Relaxed structures from a DFT study of Cd on Ga's site at the inversion domain boundary of the type IDB* on (10-10) in GaN (P63mc)

They can include metastable forms and reference structures, such as a clean host or a free molecule. Learned potentials proposed many of the starting structures, and made any amorphous part.

A guest at one site (CdGa143N144, charge -1), relaxed in r2SCAN:
288
Lattice="9.551 0 0 0 10.3685 0 0 0 33.1744" pbc="T T T"
Ga 3.186 10.339 0.837
Ga 9.549 10.339 0.837
N 3.203 3.206 0.853
N 6.368 3.194 0.862
N 9.532 3.206 0.853
Ga 3.193 5.145 0.866
Ga 6.368 5.148 0.877
Ga 9.542 5.145 0.866
N 0.001 8.377 0.859
N 3.183 8.377 0.859
N 6.368 8.381 0.865
Ga 6.367 10.335 0.875
N 1.592 0.681 1.56
N 4.773 0.598 1.785
N 7.961 0.598 1.785
Ga 1.592 2.572 1.764
Ga 4.775 2.551 1.791
Ga 7.96 2.551 1.791
N 1.592 5.748 1.765
N 4.778 5.794 1.788
N 7.957 5.794 1.788
Ga 1.592 7.706 1.782
Ga 4.772 7.748 1.793
Ga 7.963 7.748 1.793
N 1.592 3.186 3.628
N 4.79 3.206 3.619
N 7.945 3.206 3.619
Ga 4.785 5.145 3.631
Ga 7.95 5.145 3.631
Ga 1.592 5.152 3.633
N 1.592 8.144 3.627
N 4.774 8.375 3.631
N 7.961 8.375 3.631
Cd 1.592 10.324 3.621
Ga 4.781 10.339 3.648
Ga 7.954 10.339 3.648
Ga 6.368 2.536 4.538
Ga 3.189 7.698 4.545
Ga 6.367 7.74 4.54
Ga 9.546 7.698 4.545
N 6.368 0.594 4.558
Ga 3.202 2.566 4.556
Ga 9.533 2.566 4.556
N 3.201 5.744 4.567
N 9.534 5.744 4.567
N 6.368 5.79 4.558
N 3.355 0.678 4.668
N 9.38 0.678 4.668
N 3.185 3.209 6.417
N 6.368 3.194 6.391
N 9.55 3.209 6.417
Ga 3.187 5.141 6.412
Ga 6.368 5.141 6.399
Ga 9.548 5.141 6.412
N 3.188 8.384 6.389
N 6.368 8.388 6.389
N 9.547 8.384 6.389
Ga 3.206 10.337 6.419
Ga 6.368 10.337 6.404
Ga 9.529 10.337 6.419
N 1.592 0.58 7.301
N 4.794 0.578 7.337
N 7.941 0.578 7.337
Ga 1.592 2.561 7.274
Ga 4.776 2.555 7.279
Ga 7.959 2.555 7.279
N 1.592 5.784 7.289
N 4.781 5.776 7.294
N 7.954 5.776 7.294
Ga 1.592 7.764 7.265
Ga 4.777 7.758 7.271
Ga 7.958 7.758 7.271
Ga 1.592 0.656 9.234
N 1.592 2.638 9.235
N 4.777 2.643 9.24
N 7.958 2.643 9.24
Ga 1.592 5.848 9.225
Ga 4.777 5.844 9.229
Ga 7.958 5.844 9.229
N 1.592 7.829 9.227
N 4.777 7.825 9.23
N 7.958 7.825 9.23
Ga 4.784 0.66 9.255
Ga 7.951 0.66 9.255
N 0.001 0.03 10.137
N 3.183 0.03 10.137
Ga 0.001 3.27 10.102
Ga 3.183 3.27 10.102
Ga 6.368 3.272 10.108
N 0.001 5.216 10.124
N 3.183 5.216 10.124
N 6.368 5.217 10.13
Ga 0 8.455 10.1
Ga 3.184 8.455 10.1
Ga 6.368 8.453 10.106
N 6.368 0.026 10.156
Ga 0.001 0.684 11.964
Ga 3.183 0.684 11.964
Ga 6.368 0.684 11.975
N 0 2.634 11.962
N 3.184 2.634 11.962
N 6.368 2.634 11.966
Ga 0.001 5.868 11.956
Ga 3.184 5.868 11.956
Ga 6.368 5.868 11.96
N 0 7.817 11.958
N 3.184 7.817 11.958
N 6.368 7.816 11.963
N 1.592 0.04 12.883
N 4.773 0.04 12.886
N 7.962 0.04 12.886
Ga 1.592 3.271 12.868
Ga 4.775 3.271 12.869
Ga 7.96 3.271 12.869
N 1.592 5.225 12.876
N 4.775 5.225 12.877
N 7.961 5.225 12.877
Ga 1.592 8.455 12.866
Ga 4.775 8.455 12.868
Ga 7.96 8.455 12.868
Ga 1.592 0.68 14.712
Ga 4.774 0.681 14.714
Ga 7.961 0.681 14.714
N 1.592 2.633 14.715
N 4.775 2.633 14.716
N 7.96 2.633 14.716
Ga 1.592 5.865 14.707
Ga 4.775 5.865 14.708
Ga 7.96 5.865 14.708
N 1.592 7.817 14.713
N 4.775 7.817 14.714
N 7.96 7.817 14.714
N 0.001 0.04 15.634
N 3.183 0.04 15.634
N 6.368 0.041 15.633
Ga 0.001 3.272 15.626
Ga 3.184 3.272 15.626
Ga 6.368 3.272 15.626
N 0.001 5.225 15.63
N 3.184 5.225 15.63
N 6.368 5.225 15.63
Ga 0.001 8.456 15.625
Ga 3.184 8.456 15.625
Ga 6.368 8.456 15.625
Ga 0.001 0.679 17.466
Ga 3.184 0.679 17.466
Ga 6.368 0.679 17.466
N 0 2.632 17.468
N 3.184 2.632 17.468
N 6.368 2.632 17.468
Ga 0 5.863 17.464
Ga 3.184 5.863 17.464
Ga 6.368 5.863 17.464
N 0 7.816 17.467
N 3.184 7.816 17.467
N 6.368 7.816 17.467
N 1.592 0.04 18.384
N 4.776 0.04 18.384
N 7.96 0.04 18.384
Ga 1.592 3.272 18.381
Ga 4.776 3.271 18.381
Ga 7.96 3.271 18.381
N 1.592 5.224 18.383
N 4.776 5.224 18.383
N 7.96 5.224 18.383
Ga 1.592 8.455 18.38
Ga 4.776 8.455 18.38
Ga 7.96 8.455 18.38
Ga 1.592 0.676 20.222
Ga 4.776 0.676 20.222
Ga 7.96 0.676 20.222
N 1.592 2.63 20.22
N 4.776 2.63 20.22
N 7.96 2.63 20.22
Ga 1.592 5.86 20.221
Ga 4.776 5.86 20.221
Ga 7.96 5.86 20.221
N 1.592 7.814 20.219
N 4.776 7.814 20.219
N 7.96 7.814 20.219
N 0 0.038 21.135
N 3.184 0.038 21.135
N 6.368 0.038 21.135
Ga 0 3.273 21.13
Ga 3.184 3.273 21.13
Ga 6.368 3.273 21.13
N 0 5.222 21.136
N 3.184 5.222 21.136
N 6.368 5.222 21.136
Ga 0 8.457 21.129
Ga 3.184 8.457 21.129
Ga 6.368 8.457 21.129
Ga 0.001 0.674 22.984
Ga 3.184 0.674 22.984
Ga 6.368 0.674 22.984
N 0.001 2.618 22.967
N 3.184 2.618 22.967
N 6.368 2.618 22.967
Ga 0.001 5.858 22.985
Ga 3.184 5.858 22.985
Ga 6.368 5.858 22.985
N 0.001 7.802 22.966
N 3.184 7.802 22.966
N 6.368 7.802 22.966
N 1.592 0.044 23.86
N 4.775 0.043 23.857
N 7.96 0.043 23.857
Ga 1.592 3.248 23.857
Ga 4.775 3.248 23.857
Ga 7.96 3.248 23.857
N 1.592 5.229 23.862
N 4.776 5.229 23.861
N 7.96 5.229 23.861
Ga 1.592 8.431 23.856
Ga 4.776 8.431 23.855
Ga 7.96 8.431 23.855
N 1.592 3.18 25.798
N 4.775 3.18 25.796
N 7.96 3.18 25.796
Ga 1.592 5.161 25.813
Ga 4.775 5.161 25.812
Ga 7.96 5.161 25.812
N 1.592 8.364 25.797
N 4.775 8.364 25.795
N 7.96 8.364 25.795
Ga 1.592 10.346 25.81
Ga 4.774 10.345 25.806
Ga 7.961 10.345 25.806
N 0 0.608 26.687
N 3.184 0.608 26.687
N 6.368 0.608 26.679
Ga 0.001 2.552 26.684
Ga 3.184 2.552 26.684
Ga 6.368 2.552 26.681
N 0 5.792 26.692
N 3.184 5.792 26.692
N 6.368 5.791 26.689
Ga 0 7.736 26.684
Ga 3.184 7.736 26.684
Ga 6.368 7.735 26.68
N 0.001 3.19 28.523
N 3.184 3.19 28.523
N 6.368 3.191 28.518
Ga 0.001 5.14 28.541
Ga 3.184 5.14 28.541
Ga 6.368 5.139 28.537
N 0 8.374 28.522
N 3.184 8.374 28.522
N 6.368 8.373 28.518
Ga 0 10.325 28.535
Ga 3.184 10.325 28.536
Ga 6.368 10.323 28.523
N 1.592 0.6 29.431
N 4.782 0.6 29.424
N 7.953 0.6 29.424
Ga 4.778 2.554 29.445
Ga 7.958 2.554 29.445
N 1.592 5.784 29.443
N 4.777 5.784 29.44
N 7.958 5.784 29.44
Ga 1.592 7.739 29.449
Ga 4.777 7.737 29.446
Ga 7.958 7.737 29.446
Ga 1.592 2.554 29.45
N 1.592 3.192 31.281
N 4.779 3.195 31.274
N 7.956 3.194 31.274
Ga 1.592 5.145 31.293
Ga 4.777 5.145 31.289
Ga 7.958 5.145 31.289
N 1.592 8.38 31.278
N 4.78 8.374 31.275
N 7.955 8.374 31.275
Ga 1.592 10.335 31.284
Ga 4.787 10.328 31.27
Ga 7.949 10.328 31.27
N 3.205 0.6 32.153
N 6.368 0.601 32.194
N 9.53 0.6 32.153
Ga 3.188 2.549 32.205
Ga 9.547 2.549 32.205
Ga 6.368 2.555 32.207
N 3.187 5.789 32.193
N 6.368 5.785 32.202
N 9.549 5.789 32.193
Ga 3.185 7.743 32.205
Ga 6.368 7.739 32.21
Ga 9.55 7.743 32.205

A guest at one site (CdGa143N144, charge -1), relaxed in r2SCAN:
288
Lattice="9.551 0 0 0 10.3685 0 0 0 33.1744" pbc="T T T"
N 3.355 3.278 0.759
N 9.379 3.278 0.759
N 6.367 3.194 0.869
Ga 6.367 5.14 0.88
Ga 3.202 5.169 0.862
Ga 9.532 5.169 0.862
N 3.201 8.346 0.859
N 9.533 8.346 0.859
N 6.367 8.392 0.867
Ga 3.188 10.303 0.872
Ga 6.367 10.345 0.876
Ga 9.547 10.303 0.872
N 1.592 0.373 1.797
N 4.773 0.605 1.793
N 7.961 0.605 1.793
Cd 1.592 2.554 1.806
Ga 4.781 2.567 1.778
Ga 7.953 2.566 1.778
N 1.592 5.783 1.797
N 4.789 5.804 1.805
N 7.945 5.804 1.805
Ga 1.592 7.749 1.793
Ga 4.784 7.742 1.794
Ga 7.95 7.742 1.794
N 4.773 3.195 3.64
N 7.961 3.195 3.64
Ga 4.775 5.15 3.634
Ga 7.96 5.15 3.634
N 4.778 8.392 3.636
N 7.957 8.392 3.636
Ga 1.592 10.305 3.644
Ga 4.771 10.347 3.632
Ga 7.963 10.347 3.633
Ga 1.592 5.17 3.662
N 1.592 8.346 3.66
N 1.592 3.278 3.868
Ga 6.367 2.558 4.543
Ga 6.367 7.739 4.54
N 0 0.604 4.566
N 3.183 0.604 4.566
N 6.367 0.607 4.56
Ga 3.186 2.562 4.581
Ga 9.549 2.562 4.581
N 3.202 5.801 4.571
N 6.367 5.789 4.561
N 9.532 5.801 4.571
Ga 3.193 7.737 4.552
Ga 9.541 7.737 4.551
N 3.205 3.204 6.444
N 6.367 3.204 6.401
N 9.53 3.204 6.444
Ga 3.188 5.144 6.401
Ga 6.367 5.149 6.399
Ga 9.546 5.144 6.401
N 3.186 8.393 6.402
N 6.367 8.389 6.393
N 9.548 8.393 6.402
Ga 3.185 10.337 6.403
Ga 6.367 10.333 6.398
Ga 9.549 10.337 6.403
N 1.592 0.594 7.293
N 4.779 0.588 7.298
N 7.955 0.588 7.298
Ga 1.592 2.579 7.281
Ga 4.787 2.571 7.295
Ga 7.948 2.571 7.295
N 1.592 5.776 7.287
N 4.779 5.779 7.294
N 7.956 5.779 7.294
Ga 1.592 7.755 7.27
Ga 4.777 7.757 7.275
Ga 7.957 7.757 7.275
Ga 4.777 0.649 9.235
Ga 7.957 0.649 9.235
Ga 1.592 0.655 9.229
N 1.592 2.633 9.24
N 4.781 2.628 9.249
N 7.953 2.628 9.249
Ga 1.592 5.836 9.224
Ga 4.777 5.838 9.228
Ga 7.958 5.838 9.228
N 1.592 7.818 9.228
N 4.776 7.82 9.232
N 7.958 7.82 9.232
N 0.001 0.022 10.126
N 3.182 0.022 10.126
N 6.367 0.02 10.131
Ga 3.184 3.262 10.105
Ga 6.367 3.263 10.117
Ga 9.55 3.262 10.105
N 0 5.208 10.122
N 3.184 5.208 10.122
N 6.367 5.208 10.127
Ga 0.001 8.447 10.101
Ga 3.182 8.447 10.101
Ga 6.367 8.446 10.105
Ga 0 0.677 11.958
Ga 3.183 0.677 11.958
Ga 6.367 0.677 11.961
N 0 2.627 11.961
N 3.184 2.627 11.961
N 6.367 2.626 11.969
Ga 0 5.861 11.955
Ga 3.183 5.861 11.955
Ga 6.367 5.861 11.959
N 0 7.811 11.957
N 3.183 7.811 11.957
N 6.367 7.81 11.96
N 1.592 0.034 12.875
N 4.774 0.034 12.876
N 7.96 0.034 12.876
Ga 1.592 3.264 12.868
Ga 4.774 3.264 12.871
Ga 7.96 3.264 12.871
N 1.592 5.219 12.873
N 4.774 5.219 12.874
N 7.96 5.219 12.874
Ga 1.592 8.448 12.865
Ga 4.775 8.448 12.866
Ga 7.96 8.448 12.866
Ga 1.592 0.675 14.707
Ga 4.775 0.675 14.708
Ga 7.959 0.675 14.708
N 1.592 2.628 14.712
N 4.775 2.628 14.714
N 7.96 2.628 14.714
Ga 1.592 5.86 14.706
Ga 4.775 5.86 14.707
Ga 7.959 5.86 14.707
N 1.592 7.812 14.71
N 4.775 7.812 14.711
N 7.959 7.812 14.711
N 0 0.036 15.628
N 3.183 0.036 15.628
N 6.367 0.036 15.628
Ga 0 3.267 15.625
Ga 3.183 3.267 15.625
Ga 6.367 3.267 15.625
N 0 5.22 15.627
N 3.183 5.22 15.627
N 6.367 5.221 15.627
Ga 0 8.451 15.624
Ga 3.183 8.451 15.624
Ga 6.367 8.451 15.624
Ga 0 0.675 17.463
Ga 3.183 0.675 17.463
Ga 6.367 0.675 17.463
N 0 2.629 17.464
N 3.183 2.629 17.464
N 6.367 2.629 17.464
Ga 0 5.86 17.462
Ga 3.183 5.86 17.462
Ga 6.367 5.86 17.462
N 0 7.813 17.463
N 3.183 7.813 17.463
N 6.367 7.813 17.463
N 1.592 0.037 18.38
N 4.775 0.037 18.38
N 7.959 0.037 18.38
Ga 1.592 3.268 18.379
Ga 4.775 3.268 18.379
Ga 7.959 3.268 18.379
N 1.592 5.221 18.379
N 4.775 5.221 18.379
N 7.959 5.221 18.379
Ga 1.592 8.452 18.379
Ga 4.775 8.452 18.379
Ga 7.959 8.452 18.379
Ga 1.592 0.674 20.22
Ga 4.775 0.674 20.22
Ga 7.959 0.674 20.22
N 1.592 2.628 20.215
N 4.775 2.628 20.215
N 7.959 2.628 20.215
Ga 1.592 5.858 20.219
Ga 4.775 5.858 20.219
Ga 7.959 5.858 20.219
N 1.592 7.812 20.216
N 4.775 7.812 20.216
N 7.959 7.812 20.216
N 0 0.036 21.133
N 3.183 0.036 21.133
N 6.367 0.037 21.133
Ga 0 3.271 21.127
Ga 3.183 3.271 21.127
Ga 6.367 3.271 21.127
N 0 5.221 21.132
N 3.183 5.221 21.132
N 6.367 5.221 21.132
Ga 0 8.455 21.129
Ga 3.183 8.455 21.129
Ga 6.367 8.456 21.129
Ga 0 0.673 22.984
Ga 3.183 0.673 22.984
Ga 6.367 0.673 22.984
N 0.001 2.617 22.961
N 3.183 2.617 22.961
N 6.367 2.618 22.962
Ga 0 5.858 22.983
Ga 3.183 5.858 22.983
Ga 6.367 5.858 22.982
N 0 7.802 22.964
N 3.183 7.802 22.964
N 6.367 7.803 22.964
N 1.592 0.044 23.859
N 4.775 0.044 23.858
N 7.959 0.044 23.858
Ga 1.592 3.248 23.853
Ga 4.774 3.248 23.851
Ga 7.96 3.248 23.851
N 1.592 5.229 23.857
N 4.775 5.229 23.856
N 7.959 5.229 23.856
Ga 1.592 8.431 23.857
Ga 4.775 8.431 23.856
Ga 7.959 8.431 23.856
N 1.592 3.179 25.79
N 4.773 3.179 25.786
N 7.962 3.179 25.786
Ga 1.592 5.161 25.811
Ga 4.775 5.16 25.808
Ga 7.96 5.16 25.808
N 1.592 8.364 25.796
N 4.774 8.364 25.795
N 7.96 8.364 25.795
Ga 1.592 10.345 25.812
Ga 4.774 10.344 25.811
Ga 7.96 10.344 25.811
N 0 0.608 26.69
N 3.183 0.608 26.69
N 6.367 0.607 26.685
Ga 0.001 2.553 26.679
Ga 3.182 2.553 26.679
Ga 6.367 2.551 26.667
N -0.001 5.792 26.687
N 3.184 5.792 26.687
N 6.367 5.793 26.683
Ga 0 7.736 26.686
Ga 3.183 7.736 26.686
Ga 6.367 7.736 26.682
N 0.001 3.193 28.513
N 3.183 3.193 28.513
N 6.367 3.194 28.493
Ga -0.001 5.142 28.54
Ga 3.184 5.142 28.54
Ga 6.367 5.142 28.534
N 0 8.377 28.523
N 3.183 8.377 28.523
N 6.367 8.376 28.518
Ga 0.001 10.327 28.542
Ga 3.183 10.327 28.542
Ga 6.367 10.324 28.536
N 1.592 0.604 29.442
N 4.777 0.601 29.436
N 7.957 0.601 29.436
Ga 1.592 2.559 29.447
Ga 4.783 2.557 29.427
Ga 7.951 2.557 29.427
N 1.592 5.787 29.438
N 4.778 5.789 29.437
N 7.956 5.789 29.437
Ga 4.777 7.742 29.448
Ga 7.957 7.742 29.448
Ga 1.592 7.742 29.452
N 4.794 3.196 31.238
N 7.94 3.196 31.238
N 1.592 3.193 31.273
Ga 1.592 5.146 31.291
Ga 4.776 5.143 31.288
Ga 7.958 5.143 31.288
N 1.592 8.39 31.279
N 4.781 8.385 31.276
N 7.953 8.385 31.276
Ga 1.592 10.343 31.298
Ga 4.777 10.339 31.291
Ga 7.957 10.339 31.291
N 3.188 0.605 32.203
N 6.367 0.611 32.203
N 9.546 0.605 32.203
Ga 3.206 2.568 32.191
Ga 6.367 2.571 32.205
Ga 9.528 2.568 32.191
N -0.001 5.802 32.181
N 3.184 5.802 32.181
N 6.367 5.788 32.206
Ga 3.186 7.742 32.197
Ga 6.367 7.742 32.21
Ga 9.548 7.742 32.197

A guest at one site (CdGa143N144, charge -1), relaxed in r2SCAN:
288
Lattice="9.551 0 0 0 10.3685 0 0 0 33.1744" pbc="T T T"
N 0 3.19 0.87
N 3.198 3.21 0.862
N 6.354 3.21 0.862
Ga 3.193 5.149 0.872
Ga 6.359 5.149 0.872
Ga 0 5.156 0.874
N 0 8.148 0.87
N 3.182 8.379 0.874
N 6.37 8.379 0.874
Cd 0 10.328 0.861
Ga 3.19 10.342 0.889
Ga 6.362 10.342 0.889
N 4.776 0.6 1.799
Ga 4.776 2.545 1.786
Ga 1.611 2.574 1.804
Ga 7.941 2.574 1.804
N 1.61 5.751 1.809
N 4.776 5.797 1.8
N 7.942 5.751 1.809
Ga 1.597 7.708 1.794
Ga 4.776 7.75 1.79
Ga 7.955 7.708 1.794
N 1.764 0.683 1.909
N 7.787 0.683 1.909
N 4.776 3.193 3.636
Ga 1.595 5.148 3.646
Ga 4.776 5.148 3.633
Ga 7.957 5.148 3.646
N 1.597 8.379 3.638
N 4.776 8.385 3.638
N 7.955 8.379 3.638
Ga 4.776 10.345 3.639
N 1.593 3.208 3.661
N 7.959 3.207 3.661
Ga 1.615 10.343 3.653
Ga 7.936 10.343 3.653
Ga 0 2.546 4.544
Ga 3.185 2.544 4.548
Ga 6.367 2.544 4.548
Ga 0 7.744 4.537
Ga 3.186 7.74 4.544
Ga 6.366 7.74 4.544
N 0 0.597 4.569
N 3.203 0.6 4.605
N 6.349 0.599 4.605
N 0 5.794 4.563
N 3.19 5.789 4.566
N 6.362 5.789 4.566
N 0 3.2 6.4
N 3.187 3.201 6.402
N 6.365 3.201 6.402
Ga 0 5.145 6.397
Ga 3.186 5.144 6.401
Ga 6.366 5.144 6.401
N 0 8.386 6.395
N 3.186 8.382 6.4
N 6.366 8.382 6.4
Ga 0 10.331 6.402
Ga 3.191 10.328 6.422
Ga 6.36 10.328 6.422
N 1.591 0.586 7.3
N 4.776 0.585 7.321
N 7.96 0.586 7.301
Ga 1.593 2.568 7.274
Ga 4.776 2.566 7.281
Ga 7.959 2.568 7.274
N 1.592 5.772 7.29
N 4.776 5.77 7.296
N 7.96 5.772 7.29
Ga 4.776 7.75 7.275
Ga 1.591 7.753 7.271
Ga 7.961 7.753 7.271
Ga 1.591 0.656 9.234
Ga 4.776 0.658 9.247
Ga 7.96 0.656 9.234
N 1.592 2.637 9.231
N 4.776 2.64 9.237
N 7.959 2.637 9.231
Ga 1.592 5.84 9.227
Ga 4.776 5.838 9.231
Ga 7.96 5.84 9.227
N 1.592 7.821 9.227
N 4.776 7.82 9.231
N 7.96 7.821 9.227
N 0 0.026 10.128
N 3.181 0.026 10.132
N 6.37 0.026 10.132
Ga 0 3.266 10.102
Ga 3.183 3.267 10.105
Ga 6.369 3.267 10.105
N 0 5.211 10.123
N 3.183 5.212 10.125
N 6.369 5.212 10.125
Ga 3.183 8.45 10.101
Ga 6.368 8.45 10.101
Ga 0 8.45 10.1
Ga 0 0.68 11.959
Ga 3.183 0.68 11.962
Ga 6.369 0.68 11.962
N 0 2.63 11.957
N 3.183 2.63 11.959
N 6.368 2.63 11.959
Ga 0 5.864 11.956
Ga 3.183 5.865 11.957
Ga 6.368 5.865 11.957
N 0 7.814 11.955
N 3.184 7.814 11.956
N 6.368 7.814 11.956
N 1.591 0.036 12.876
N 4.776 0.037 12.875
N 7.96 0.036 12.876
Ga 1.592 3.267 12.867
Ga 4.776 3.267 12.867
Ga 7.96 3.267 12.867
N 1.592 5.221 12.873
N 4.776 5.221 12.873
N 7.96 5.221 12.873
Ga 1.592 8.451 12.866
Ga 4.776 8.451 12.865
Ga 7.96 8.451 12.866
Ga 1.592 0.677 14.709
Ga 4.776 0.677 14.708
Ga 7.96 0.677 14.709
N 1.592 2.63 14.71
N 4.776 2.63 14.71
N 7.96 2.63 14.71
Ga 1.592 5.861 14.707
Ga 4.776 5.861 14.707
Ga 7.96 5.861 14.707
N 1.592 7.814 14.709
N 4.776 7.814 14.709
N 7.96 7.814 14.709
N 0 0.037 15.627
N 3.184 0.038 15.626
N 6.368 0.038 15.626
Ga 0 3.269 15.624
Ga 3.184 3.269 15.624
Ga 6.368 3.269 15.624
N 0 5.222 15.626
N 3.184 5.222 15.625
N 6.368 5.222 15.625
Ga 0 8.453 15.623
Ga 3.184 8.453 15.623
Ga 6.368 8.453 15.623
Ga 0 0.676 17.462
Ga 3.184 0.676 17.462
Ga 6.368 0.676 17.462
N 0 2.629 17.462
N 3.184 2.629 17.462
N 6.368 2.63 17.462
Ga 0 5.86 17.462
Ga 3.184 5.86 17.462
Ga 6.368 5.86 17.462
N 0 7.813 17.461
N 3.184 7.814 17.461
N 6.368 7.814 17.461
N 1.592 0.037 18.377
N 4.776 0.037 18.377
N 7.96 0.037 18.377
Ga 1.592 3.269 18.379
Ga 4.776 3.269 18.379
Ga 7.96 3.269 18.379
N 1.592 5.221 18.378
N 4.776 5.221 18.378
N 7.96 5.221 18.378
Ga 1.592 8.453 18.378
Ga 4.776 8.453 18.378
Ga 7.96 8.453 18.378
Ga 1.592 0.673 20.218
Ga 4.776 0.673 20.218
Ga 7.96 0.673 20.218
N 1.592 2.628 20.214
N 4.776 2.628 20.215
N 7.96 2.628 20.214
Ga 1.592 5.858 20.219
Ga 4.776 5.858 20.22
Ga 7.96 5.858 20.219
N 1.592 7.812 20.214
N 4.776 7.812 20.214
N 7.96 7.812 20.214
N 0 0.036 21.13
N 3.183 0.036 21.128
N 6.368 0.036 21.128
Ga 0 3.27 21.129
Ga 3.184 3.27 21.128
Ga 6.368 3.27 21.128
N 0 5.22 21.132
N 3.184 5.22 21.131
N 6.368 5.22 21.131
Ga 0 8.455 21.128
Ga 3.183 8.455 21.127
Ga 6.368 8.455 21.127
Ga 0 0.672 22.982
Ga 3.183 0.672 22.979
Ga 6.369 0.672 22.979
N 0 2.617 22.964
N 3.183 2.617 22.963
N 6.368 2.617 22.963
Ga 0 5.856 22.984
Ga 3.183 5.855 22.983
Ga 6.369 5.856 22.983
N 0 7.8 22.962
N 3.183 7.8 22.961
N 6.369 7.8 22.961
N 4.776 0.039 23.844
N 1.592 0.041 23.852
N 7.959 0.041 23.853
Ga 1.592 3.246 23.857
Ga 4.776 3.246 23.854
Ga 7.96 3.246 23.857
N 1.592 5.227 23.858
N 4.776 5.228 23.855
N 7.96 5.227 23.858
Ga 1.592 8.43 23.855
Ga 4.776 8.427 23.85
Ga 7.96 8.43 23.855
N 1.592 3.181 25.795
N 4.776 3.182 25.791
N 7.96 3.181 25.795
Ga 1.592 5.161 25.812
Ga 4.776 5.161 25.809
Ga 7.96 5.161 25.812
N 1.592 8.364 25.793
N 4.776 8.363 25.788
N 7.959 8.364 25.793
Ga 1.593 10.347 25.806
Ga 4.776 10.346 25.793
Ga 7.959 10.347 25.806
N 0 0.61 26.677
N 3.19 0.61 26.67
N 6.361 0.61 26.67
Ga 0 2.553 26.686
Ga 3.186 2.553 26.682
Ga 6.366 2.553 26.682
N 0 5.793 26.689
N 3.185 5.793 26.686
N 6.366 5.793 26.686
Ga 0 7.739 26.685
Ga 3.186 7.736 26.681
Ga 6.366 7.736 26.681
N 0 3.193 28.524
N 3.187 3.195 28.516
N 6.365 3.195 28.516
Ga 0 5.142 28.542
Ga 3.186 5.143 28.538
Ga 6.366 5.143 28.538
N 0 8.38 28.52
N 3.189 8.375 28.517
N 6.363 8.375 28.516
Ga 0 10.333 28.533
Ga 3.195 10.326 28.519
Ga 6.357 10.326 28.519
N 1.613 0.602 29.395
N 4.776 0.603 29.437
N 7.938 0.602 29.395
Ga 1.597 2.552 29.446
Ga 4.776 2.558 29.448
Ga 7.955 2.552 29.446
N 1.595 5.792 29.436
N 4.776 5.787 29.444
N 7.957 5.792 29.436
Ga 1.594 7.746 29.446
Ga 7.958 7.746 29.446
Ga 4.776 7.742 29.451
N 1.611 3.209 31.27
N 4.776 3.196 31.279
N 7.941 3.209 31.27
Ga 1.602 5.148 31.284
Ga 7.95 5.148 31.284
Ga 4.776 5.15 31.295
N 1.592 8.38 31.276
N 4.776 8.384 31.282
N 7.96 8.38 31.276
Ga 1.594 10.342 31.255
Ga 4.776 10.337 31.292
Ga 7.957 10.342 31.255
N 0 0.685 31.976
N 3.182 0.601 32.201
N 6.37 0.601 32.202
Ga 0 2.576 32.181
Ga 3.183 2.555 32.209
Ga 6.368 2.555 32.209
N 0 5.752 32.182
N 3.186 5.798 32.205
N 6.365 5.798 32.205
Ga 0 7.71 32.2
Ga 3.18 7.752 32.211
Ga 6.372 7.752 32.211
